Relaxed structures from a DFT study of AlI3 adsorbed on Al/Sc-terminated Al3Sc(111)

They can include metastable forms and reference structures, such as a clean host or a free molecule. Learned potentials proposed many of the starting structures, and made any amorphous part.

A slab (Al49I3Sc16), relaxed in rev-vdW-DF2 with the first 32 atoms held:
68
Lattice="11.5808 0 0 -5.7904 10.0292 0 0 0 22.5" pbc="T T F"
Sc 0 0 6
Al 2.895 0 6
Sc 5.79 0 6
Al 8.686 0 6
Al -1.448 2.507 6
Al 1.448 2.507 6
Al 4.343 2.507 6
Al 7.238 2.507 6
Sc -2.895 5.015 6
Al 0 5.015 6
Sc 2.895 5.015 6
Al 5.79 5.015 6
Al -4.343 7.522 6
Al -1.448 7.522 6
Al 1.448 7.522 6
Al 4.343 7.522 6
Al 1.448 0.836 8.364
Al 4.343 0.836 8.364
Al 7.238 0.836 8.364
Al 10.133 0.836 8.364
Sc 0 3.343 8.364
Al 2.895 3.343 8.364
Sc 5.79 3.343 8.364
Al 8.686 3.343 8.364
Al -1.448 5.85 8.364
Al 1.448 5.85 8.364
Al 4.343 5.85 8.364
Al 7.238 5.85 8.364
Sc -2.895 8.358 8.364
Al 0 8.358 8.364
Sc 2.895 8.358 8.364
Al 5.79 8.358 8.364
Sc 2.893 1.674 10.71
Sc 8.682 1.677 10.713
Al -2.921 6.689 10.746
Sc -0.001 6.681 10.712
Al 2.917 6.683 10.744
Sc 5.787 6.689 10.696
Al -0.001 1.725 10.776
Al 5.787 1.687 10.825
Al -1.46 4.167 10.761
Al 1.453 4.165 10.762
Al 4.359 4.169 10.813
Al 7.214 4.168 10.818
Al -4.31 9.183 10.768
Al -1.454 9.213 10.764
Al 1.448 9.217 10.759
Al 4.301 9.182 10.775
Sc -0.001 0.022 13.049
Al -0.005 4.921 13.031
Al -1.558 7.621 13.008
Al 1.557 7.63 13.006
Al 2.846 0.007 13.241
Al 8.721 0.011 13.249
Sc -2.87 5.064 13.209
Sc 2.865 5.064 13.212
Al -4.365 7.588 13.191
Al 4.371 7.576 13.204
Al -1.435 2.522 13.261
Al 1.439 2.511 13.266
Al 4.347 2.56 13.251
Al 7.231 2.55 13.261
Al 5.782 5.018 13.251
Sc 0.001 10.008 13.271
Al 0.001 7.631 15.232
I -2.029 6.006 16.067
I 2.029 6.013 16.064
I -0.006 9.956 16.416

A slab (Al49I3Sc16), relaxed in rev-vdW-DF2 with the first 32 atoms held:
68
Lattice="11.5808 0 0 -5.7904 10.0292 0 0 0 22.5" pbc="T T F"
Sc 0 0 6
Al 2.895 0 6
Sc 5.79 0 6
Al 8.686 0 6
Al -1.448 2.507 6
Al 1.448 2.507 6
Al 4.343 2.507 6
Al 7.238 2.507 6
Sc -2.895 5.015 6
Al 0 5.015 6
Sc 2.895 5.015 6
Al 5.79 5.015 6
Al -4.343 7.522 6
Al -1.448 7.522 6
Al 1.448 7.522 6
Al 4.343 7.522 6
Al 1.448 0.836 8.364
Al 4.343 0.836 8.364
Al 7.238 0.836 8.364
Al 10.133 0.836 8.364
Sc 0 3.343 8.364
Al 2.895 3.343 8.364
Sc 5.79 3.343 8.364
Al 8.686 3.343 8.364
Al -1.448 5.85 8.364
Al 1.448 5.85 8.364
Al 4.343 5.85 8.364
Al 7.238 5.85 8.364
Sc -2.895 8.358 8.364
Al 0 8.358 8.364
Sc 2.895 8.358 8.364
Al 5.79 8.358 8.364
Sc 2.905 1.666 10.683
Sc 8.663 1.663 10.686
Sc -0.005 6.707 10.686
Sc 5.786 6.69 10.709
Al -0.005 1.681 10.76
Al 5.785 1.719 10.772
Al -1.448 4.178 10.76
Al 1.436 4.176 10.761
Al 4.356 4.184 10.808
Al 7.211 4.179 10.816
Al -2.909 6.709 10.816
Al 2.903 6.706 10.81
Al -4.339 9.18 10.807
Al -1.491 9.174 10.772
Al 1.479 9.174 10.765
Al 4.328 9.177 10.809
Al 1.488 2.481 13.006
Al 10.093 2.492 13.001
Al -0.009 5.055 13.001
Sc 5.788 0.002 13.057
Al 4.389 2.504 13.204
Al 7.186 2.496 13.217
Al -1.463 7.573 13.216
Al 1.461 7.574 13.208
Al -2.869 9.989 13.203
Al 2.856 9.988 13.206
Sc -0.002 0.052 13.289
Sc -2.855 4.991 13.301
Sc 2.846 4.987 13.293
Al 5.779 4.997 13.253
Al -4.332 7.54 13.254
Al 4.329 7.528 13.263
Al 0.026 3.342 15.105
I -0.004 0.883 16.241
I -2.116 4.57 16.232
I 2.147 4.582 16.248

A slab (Al49I3Sc16), relaxed in rev-vdW-DF2 with the first 32 atoms held:
68
Lattice="11.5808 0 0 -5.7904 10.0292 0 0 0 22.5" pbc="T T F"
Sc 0 0 6
Al 2.895 0 6
Sc 5.79 0 6
Al 8.686 0 6
Al -1.448 2.507 6
Al 1.448 2.507 6
Al 4.343 2.507 6
Al 7.238 2.507 6
Sc -2.895 5.015 6
Al 0 5.015 6
Sc 2.895 5.015 6
Al 5.79 5.015 6
Al -4.343 7.522 6
Al -1.448 7.522 6
Al 1.448 7.522 6
Al 4.343 7.522 6
Al 1.448 0.836 8.364
Al 4.343 0.836 8.364
Al 7.238 0.836 8.364
Al 10.133 0.836 8.364
Sc 0 3.343 8.364
Al 2.895 3.343 8.364
Sc 5.79 3.343 8.364
Al 8.686 3.343 8.364
Al -1.448 5.85 8.364
Al 1.448 5.85 8.364
Al 4.343 5.85 8.364
Al 7.238 5.85 8.364
Sc -2.895 8.358 8.364
Al 0 8.358 8.364
Sc 2.895 8.358 8.364
Al 5.79 8.358 8.364
Al -0.025 1.676 10.746
Sc 2.893 1.666 10.713
Al 5.812 1.668 10.744
Sc 8.683 1.674 10.697
Sc -0.001 6.688 10.711
Sc 5.788 6.691 10.713
Al -1.414 4.168 10.768
Al 1.441 4.198 10.764
Al 4.344 4.202 10.76
Al 7.197 4.167 10.775
Al -2.896 6.739 10.777
Al 2.893 6.701 10.825
Al -4.354 9.181 10.761
Al -1.441 9.18 10.761
Al 1.465 9.183 10.813
Al 4.319 9.182 10.818
Al 1.341 2.608 13.013
Al 4.452 2.612 13.004
Sc -2.894 5.036 13.049
Al -2.895 9.934 13.031
Sc 0.028 0.048 13.204
Sc 5.764 0.049 13.213
Al -1.467 2.572 13.192
Al 7.268 2.562 13.202
Al -0.046 5.021 13.242
Al 5.828 5.024 13.249
Al 8.681 0.002 13.252
Sc 2.898 4.993 13.271
Al -4.329 7.536 13.26
Al -1.454 7.526 13.267
Al 1.455 7.575 13.252
Al 4.339 7.564 13.262
Al 2.926 2.614 15.238
I 0.902 0.984 16.055
I 4.956 1.007 16.077
I 2.899 4.938 16.419

A slab (Al49I3Sc16), relaxed in rev-vdW-DF2 with the first 32 atoms held:
68
Lattice="11.5808 0 0 -5.7904 10.0292 0 0 0 22.5" pbc="T T F"
Sc 0 0 6
Al 2.895 0 6
Sc 5.79 0 6
Al 8.686 0 6
Al -1.448 2.507 6
Al 1.448 2.507 6
Al 4.343 2.507 6
Al 7.238 2.507 6
Sc -2.895 5.015 6
Al 0 5.015 6
Sc 2.895 5.015 6
Al 5.79 5.015 6
Al -4.343 7.522 6
Al -1.448 7.522 6
Al 1.448 7.522 6
Al 4.343 7.522 6
Al 1.448 0.836 8.364
Al 4.343 0.836 8.364
Al 7.238 0.836 8.364
Al 10.133 0.836 8.364
Sc 0 3.343 8.364
Al 2.895 3.343 8.364
Sc 5.79 3.343 8.364
Al 8.686 3.343 8.364
Al -1.448 5.85 8.364
Al 1.448 5.85 8.364
Al 4.343 5.85 8.364
Al 7.238 5.85 8.364
Sc -2.895 8.358 8.364
Al 0 8.358 8.364
Sc 2.895 8.358 8.364
Al 5.79 8.358 8.364
Sc 2.892 1.677 10.713
Sc 8.684 1.674 10.711
Al -2.874 6.683 10.744
Sc -0.003 6.689 10.697
Al 2.869 6.69 10.746
Sc 5.788 6.681 10.713
Al -0.003 1.687 10.825
Al 5.789 1.725 10.777
Al -1.431 4.169 10.813
Al 1.423 4.168 10.818
Al 4.331 4.167 10.761
Al 7.244 4.166 10.761
Al -4.342 9.217 10.76
Al -1.49 9.181 10.775
Al 1.481 9.183 10.768
Al 4.335 9.213 10.764
Sc 5.79 0.022 13.05
Al 5.788 4.92 13.031
Al -4.236 7.628 13.005
Al 4.234 7.623 13.012
Al 2.931 0.01 13.249
Al 8.638 0.006 13.242
Sc -2.924 5.064 13.213
Sc 2.921 5.064 13.205
Al -1.42 7.576 13.203
Al 1.426 7.587 13.191
Al 4.356 2.522 13.261
Al 7.23 2.511 13.267
Al -1.443 2.561 13.252
Al 1.442 2.55 13.262
Al -0.007 5.017 13.252
Sc 5.792 10.008 13.271
Al 5.812 7.633 15.237
I 3.783 6.01 16.057
I 7.837 6.018 16.074
I 5.792 9.957 16.419
